Relaxed structures: P-6m2 NbN(10-11) on Fm-3m Co2MnSi(110)

4 cells of NbN(10-11) on 2 of Co2MnSi(110), with [11-2-3] along [1-10]; the film is strained by +1.3% and −4.3% in the plane and +0.9% along its normal. The learned potential PET-MAD placed the film on the substrate, for up to three pairs of terminations. DFT then relaxed up to 6 Å on each side of the interface, with the rest of the substrate held and the rest of the film rigid, and the same atoms of each slab alone.

The interface (24 Co, 12 Mn, 28 N, 28 Nb and 12 Si atoms), relaxed in r2SCAN+rVV10:
104
Lattice="3.9407 0 0 0 11.146 0 0 0 38.4" pbc="T T F"
Si 1.97 0 7.192
Co 0 1.393 7.192
Mn 1.97 2.787 7.192
Co 0 4.18 7.192
Si 1.97 5.573 7.192
Co 0 6.966 7.192
Mn 1.97 8.36 7.192
Co 0 9.753 7.192
Mn 0 0 9.162
Co 1.97 1.393 9.162
Si 0 2.787 9.162
Co 1.97 4.18 9.162
Mn 0 5.573 9.162
Co 1.97 6.966 9.162
Si 0 8.36 9.162
Co 1.97 9.753 9.162
Si 1.97 0 11.133
Co 0 1.393 11.133
Mn 1.97 2.787 11.133
Co 0 4.18 11.133
Si 1.97 5.573 11.133
Co 0 6.966 11.133
Mn 1.97 8.36 11.133
Co 0 9.753 11.133
Co 1.969 1.375 13.1
Si 0.002 2.765 13.088
Co 1.976 4.189 13.087
Mn 0.007 5.589 13.078
Co 1.978 6.973 13.111
Si 0.003 8.37 13.119
Co 1.97 9.75 13.121
Mn 3.939 11.133 13.102
Mn 1.972 2.777 15.037
Co 0.014 4.192 14.991
Si 1.953 0.007 15.134
Co 3.926 1.344 15.082
Si 1.994 5.583 15.093
Co 0.012 6.952 15.076
Mn 1.969 8.359 15.098
Co 3.924 9.783 15.103
Si 3.938 2.812 16.824
Co 2.051 4.131 17.042
Mn 0.1 5.489 16.997
Si 0.026 8.362 16.967
Co 1.882 1.508 17.117
Co 1.904 9.724 17.102
Co 2.068 7.004 17.169
Mn 3.84 11.105 17.279
Nb 1.609 0.422 19.408
Nb 0.56 3.253 19.358
Nb 3.398 6.041 19.417
Nb 2.446 8.76 19.384
N 3.564 10.828 19.832
N 2.536 2.465 19.912
N 1.495 5.238 19.945
N 0.501 8.011 19.927
Nb 3.47 1.246 21.373
Nb 2.454 4.011 21.39
Nb 1.444 6.794 21.405
Nb 0.477 9.592 21.373
N 1.502 0.435 21.73
N 2.447 8.796 21.741
N 0.488 3.215 21.752
N 3.426 5.994 21.769
Nb 1.433 2.006 23.332
Nb 0.435 4.788 23.339
Nb 3.385 7.581 23.334
Nb 2.411 10.37 23.324
N 3.403 1.193 23.659
N 2.409 3.977 23.665
N 1.416 6.766 23.666
N 0.439 9.555 23.657
Nb 3.356 2.777 25.262
Nb 2.37 5.563 25.262
Nb 1.385 8.35 25.262
Nb 0.4 11.136 25.262
N 1.381 1.965 25.587
N 0.396 4.751 25.587
N 3.351 7.538 25.587
N 2.366 10.324 25.587
Nb 2.333 0.765 27.184
Nb 1.348 3.552 27.184
Nb 0.362 6.338 27.184
Nb 3.318 9.125 27.184
N 3.31 2.739 27.506
N 2.325 5.526 27.506
N 1.34 8.312 27.506
N 0.355 11.099 27.506
Nb 0.317 1.54 29.124
Nb 3.272 4.326 29.124
Nb 2.287 7.113 29.124
Nb 1.302 9.899 29.124
N 2.291 0.732 29.429
N 1.306 3.518 29.429
N 0.321 6.305 29.429
N 3.276 9.091 29.429
Nb 2.287 2.352 31.025
Nb 1.302 5.139 31.025
Nb 0.317 7.925 31.025
Nb 3.272 10.712 31.025
N 0.207 1.471 31.274
N 3.163 4.257 31.274
N 2.178 7.044 31.274
N 1.193 9.83 31.274

The strained slab of P-6m2 NbN(10-11) alone (28 N and 28 Nb atoms), relaxed in r2SCAN+rVV10:
56
Lattice="3.9407 0 0 0 11.146 0 0 0 25.6" pbc="T T F"
Nb 1.738 0.838 6.884
Nb 0.752 3.624 6.884
Nb 3.708 6.411 6.884
Nb 2.723 9.197 6.884
N 3.752 0.072 7.248
N 2.767 2.859 7.248
N 1.782 5.645 7.248
N 0.796 8.432 7.248
Nb 3.691 1.635 8.788
Nb 2.706 4.422 8.788
Nb 1.721 7.208 8.789
Nb 0.735 9.995 8.788
N 1.726 0.826 9.099
N 0.74 3.612 9.099
N 3.696 6.399 9.099
N 2.711 9.185 9.099
Nb 1.675 2.405 10.722
Nb 0.689 5.192 10.722
Nb 3.645 7.978 10.722
Nb 2.66 10.765 10.722
N 3.647 1.593 11.046
N 2.662 4.38 11.046
N 1.677 7.166 11.046
N 0.692 9.953 11.046
Nb 0.659 0.391 12.649
Nb 3.615 3.178 12.649
Nb 2.63 5.964 12.649
Nb 1.645 8.751 12.649
N 1.64 2.366 12.973
N 0.655 5.152 12.973
N 3.611 7.939 12.973
N 2.625 10.725 12.973
Nb 2.592 1.167 14.571
Nb 1.607 3.953 14.571
Nb 0.622 6.74 14.571
Nb 3.577 9.526 14.571
N 0.614 0.354 14.892
N 3.57 3.14 14.892
N 2.585 5.927 14.892
N 1.599 8.713 14.892
Nb 0.576 1.941 16.511
Nb 3.532 4.727 16.511
Nb 2.546 7.514 16.511
Nb 1.561 10.3 16.511
N 2.551 1.133 16.816
N 1.565 3.92 16.816
N 0.58 6.706 16.816
N 3.536 9.493 16.816
Nb 2.546 2.753 18.412
Nb 1.561 5.54 18.412
Nb 0.576 8.326 18.412
Nb 3.532 11.113 18.412
N 0.467 1.872 18.661
N 3.422 4.659 18.661
N 2.437 7.445 18.661
N 1.452 10.232 18.661
